Relaxed structures: P63/mmc GaS(0001) on R-3m KErS2(0001)

8 cells of GaS(0001) on 6 of KErS2(0001), with [11-20] along [1-100]; the film is strained by −3.7% and −3.7% in the plane and +2.2% along its normal. The learned potential PET-MAD placed the film on the substrate, for up to three pairs of terminations. DFT then relaxed up to 6 Å on each side of the interface, with the rest of the substrate held and the rest of the film rigid, and the same atoms of each slab alone.

The interface (18 Er, 48 Ga, 18 K and 84 S atoms), relaxed in r2SCAN+rVV10:
168
Lattice="-5.9693 -3.4464 0 5.9693 -10.3391 0 0 0 60.48" pbc="T T F"
K 1.967 -10.354 7.889
K -0.023 -6.907 7.889
K -2.013 -3.461 7.889
S 1.986 -8.043 9.747
S -0.004 -4.596 9.747
S -1.993 -1.15 9.747
S 0.001 -11.486 9.779
S -1.989 -8.04 9.779
S -3.979 -4.593 9.779
Er 3.993 -9.185 11.244
Er 2.003 -5.739 11.244
Er 0.013 -2.292 11.244
Er -0.019 -9.201 11.282
Er -2.009 -5.755 11.282
Er -3.999 -2.308 11.282
S 2.003 -10.33 12.77
S 0.013 -6.884 12.77
S 3.966 -6.9 12.772
S 1.976 -3.453 12.772
S -1.977 -3.437 12.77
S -0.014 -0.007 12.772
K 0 -11.488 14.909
K -1.99 -8.042 14.909
K 1.99 -8.042 14.909
K -3.979 -4.595 14.909
K 0 -4.595 14.909
K -1.99 -1.149 14.909
S 0 -9.19 17.073
S 3.979 -9.19 17.073
S -1.99 -5.744 17.073
S 1.99 -5.744 17.073
S -3.979 -2.298 17.073
S 0 -2.298 17.073
Er 1.99 -10.339 18.542
Er 0 -6.893 18.542
Er 3.98 -6.893 18.542
Er -1.99 -3.446 18.542
Er 1.99 -3.446 18.542
Er 0 0 18.542
S 0 -11.488 20.01
S -1.99 -8.042 20.01
S 1.99 -8.042 20.01
S -3.979 -4.595 20.01
S 0 -4.595 20.01
S -1.99 -1.149 20.01
K 0 -9.19 22.174
K 3.979 -9.19 22.174
K -1.99 -5.744 22.174
K 1.99 -5.744 22.174
K -3.979 -2.298 22.174
K 0 -2.298 22.174
S 0.005 -13.777 24.327
S -1.978 -10.335 24.325
S 1.976 -10.345 24.331
S -3.968 -6.883 24.314
S -0.005 -6.896 24.318
S -2 -3.449 24.32
Er -0.026 -11.499 25.824
Er 3.995 -11.477 25.795
Er -2.003 -8.042 25.812
Er 2.009 -8.03 25.793
Er -3.995 -4.608 25.814
Er 0.018 -4.581 25.78
S 1.999 -5.731 27.232
S 0.004 -2.299 27.245
S -0.005 -9.172 27.258
S 3.97 -9.194 27.268
S -1.981 -5.735 27.259
S -3.977 -2.312 27.253
K 1.924 -10.392 29.127
K 0.053 -6.826 29.148
K -1.959 -3.434 29.163
S -3.432 -6.266 32.041
S -0.456 -1.104 32.047
S -0.444 -11.439 32.057
S 2.54 -9.698 32.146
S -0.456 -8.001 32.118
S 2.526 -6.271 32.053
S -0.456 -4.548 32.081
S -3.443 -2.809 32.094
Ga 1.517 -11.432 33.248
Ga -1.464 -9.744 33.221
Ga 4.563 -9.72 33.226
Ga -1.472 -6.263 33.234
Ga -4.439 -4.564 33.207
Ga 1.555 -4.538 33.208
Ga -1.442 -2.806 33.231
Ga 1.538 -7.956 33.254
Ga -4.432 -4.545 35.645
Ga 1.539 -4.542 35.645
Ga 1.536 -11.438 35.664
Ga -1.449 -9.715 35.651
Ga 4.528 -9.713 35.654
Ga 1.538 -7.986 35.667
Ga -1.449 -6.264 35.657
Ga -1.445 -2.82 35.657
S -0.451 -11.436 36.788
S 2.533 -9.713 36.788
S -0.451 -7.99 36.788
S -3.436 -6.267 36.788
S 2.533 -6.267 36.788
S -0.451 -4.543 36.788
S -3.436 -2.82 36.788
S -0.451 -1.097 36.788
S 1.516 -11.44 39.998
S -1.469 -9.717 39.998
S 4.501 -9.717 39.998
S 1.516 -7.994 39.998
S -1.469 -6.27 39.998
S -4.453 -4.547 39.998
S 1.516 -4.547 39.998
S -1.469 -2.824 39.998
Ga -0.473 -11.439 41.13
Ga 2.511 -9.716 41.13
Ga -0.473 -7.993 41.13
Ga -3.458 -6.27 41.13
Ga 2.511 -6.27 41.13
Ga -0.473 -4.547 41.13
Ga -3.458 -2.823 41.13
Ga -0.473 -1.1 41.13
Ga -0.47 -11.439 43.563
Ga 2.515 -9.715 43.563
Ga -0.47 -7.992 43.563
Ga -3.454 -6.269 43.563
Ga 2.515 -6.269 43.563
Ga -0.47 -4.546 43.563
Ga -3.454 -2.823 43.563
Ga -0.47 -1.099 43.563
S 1.521 -11.438 44.697
S -1.464 -9.715 44.697
S 4.505 -9.715 44.697
S 1.521 -7.992 44.697
S -1.464 -6.269 44.697
S -4.449 -4.546 44.697
S 1.521 -4.546 44.697
S -1.464 -2.822 44.697
S -0.45 -11.435 47.901
S 2.535 -9.712 47.901
S -0.45 -7.989 47.901
S -3.434 -6.266 47.901
S 2.535 -6.266 47.901
S -0.45 -4.543 47.901
S -3.434 -2.82 47.901
S -0.45 -1.096 47.901
Ga 1.537 -11.44 49.038
Ga -1.447 -9.717 49.038
Ga 4.522 -9.717 49.038
Ga 1.537 -7.994 49.038
Ga -1.447 -6.271 49.038
Ga -4.432 -4.547 49.038
Ga 1.537 -4.547 49.038
Ga -1.447 -2.824 49.038
Ga 1.542 -11.435 51.482
Ga -1.443 -9.711 51.482
Ga 4.527 -9.711 51.482
Ga 1.542 -7.988 51.482
Ga -1.443 -6.265 51.482
Ga -4.427 -4.542 51.482
Ga 1.542 -4.542 51.482
Ga -1.443 -2.819 51.482
S -0.448 -11.436 52.616
S 2.537 -9.713 52.616
S -0.448 -7.989 52.616
S -3.433 -6.266 52.616
S 2.537 -6.266 52.616
S -0.448 -4.543 52.616
S -3.433 -2.82 52.616
S -0.448 -1.097 52.616

The strained slab of P63/mmc GaS(0001) alone (48 Ga and 48 S atoms), relaxed in r2SCAN+rVV10:
96
Lattice="-5.9693 -3.4464 0 5.9693 -10.3391 0 0 0 33.6" pbc="T T F"
S -0.453 -11.429 6.544
S 2.533 -9.706 6.544
S -0.453 -7.984 6.545
S -3.434 -6.261 6.545
S 2.532 -6.261 6.545
S -0.45 -4.537 6.545
S -3.435 -2.814 6.546
S -0.449 -1.091 6.546
Ga 1.536 -11.428 7.679
Ga -1.449 -9.705 7.682
Ga 4.522 -9.705 7.68
Ga 1.536 -7.983 7.682
Ga -1.445 -6.259 7.683
Ga -4.429 -4.536 7.683
Ga 1.539 -4.535 7.682
Ga -1.445 -2.813 7.683
Ga 1.537 -11.43 10.112
Ga -1.448 -9.707 10.113
Ga 4.521 -9.707 10.112
Ga 1.537 -7.984 10.113
Ga -1.448 -6.261 10.113
Ga -4.432 -4.537 10.114
Ga 1.537 -4.537 10.113
Ga -1.448 -2.814 10.113
S -0.452 -11.431 11.247
S 2.532 -9.708 11.247
S -0.452 -7.985 11.247
S -3.437 -6.262 11.247
S 2.533 -6.262 11.247
S -0.452 -4.539 11.247
S -3.437 -2.816 11.247
S -0.452 -1.092 11.247
S 1.515 -11.435 14.457
S -1.47 -9.712 14.457
S 4.5 -9.712 14.457
S 1.515 -7.989 14.457
S -1.47 -6.266 14.457
S -4.454 -4.542 14.457
S 1.515 -4.542 14.457
S -1.47 -2.819 14.457
Ga -0.474 -11.435 15.589
Ga 2.511 -9.712 15.589
Ga -0.474 -7.988 15.589
Ga -3.459 -6.265 15.589
Ga 2.51 -6.265 15.589
Ga -0.474 -4.542 15.589
Ga -3.459 -2.819 15.589
Ga -0.474 -1.095 15.589
Ga -0.471 -11.434 18.023
Ga 2.514 -9.711 18.023
Ga -0.471 -7.987 18.023
Ga -3.455 -6.264 18.023
Ga 2.514 -6.264 18.023
Ga -0.471 -4.541 18.023
Ga -3.455 -2.818 18.023
Ga -0.471 -1.095 18.023
S 1.52 -11.434 19.157
S -1.465 -9.71 19.157
S 4.504 -9.71 19.157
S 1.52 -7.987 19.157
S -1.465 -6.264 19.157
S -4.449 -4.541 19.157
S 1.52 -4.541 19.157
S -1.465 -2.818 19.157
S -0.451 -11.431 22.361
S 2.534 -9.708 22.361
S -0.451 -7.984 22.361
S -3.435 -6.261 22.361
S 2.534 -6.261 22.361
S -0.451 -4.538 22.361
S -3.435 -2.815 22.361
S -0.451 -1.092 22.361
Ga 1.536 -11.435 23.497
Ga -1.448 -9.712 23.497
Ga 4.521 -9.712 23.497
Ga 1.536 -7.989 23.497
Ga -1.448 -6.266 23.497
Ga -4.433 -4.543 23.497
Ga 1.536 -4.543 23.497
Ga -1.448 -2.819 23.497
Ga 1.541 -11.43 25.941
Ga -1.444 -9.707 25.941
Ga 4.526 -9.707 25.941
Ga 1.541 -7.984 25.941
Ga -1.444 -6.261 25.941
Ga -4.428 -4.537 25.941
Ga 1.541 -4.537 25.941
Ga -1.444 -2.814 25.941
S -0.449 -11.431 27.075
S 2.536 -9.708 27.075
S -0.449 -7.985 27.075
S -3.433 -6.262 27.075
S 2.536 -6.261 27.075
S -0.449 -4.538 27.075
S -3.433 -2.815 27.075
S -0.449 -1.092 27.075
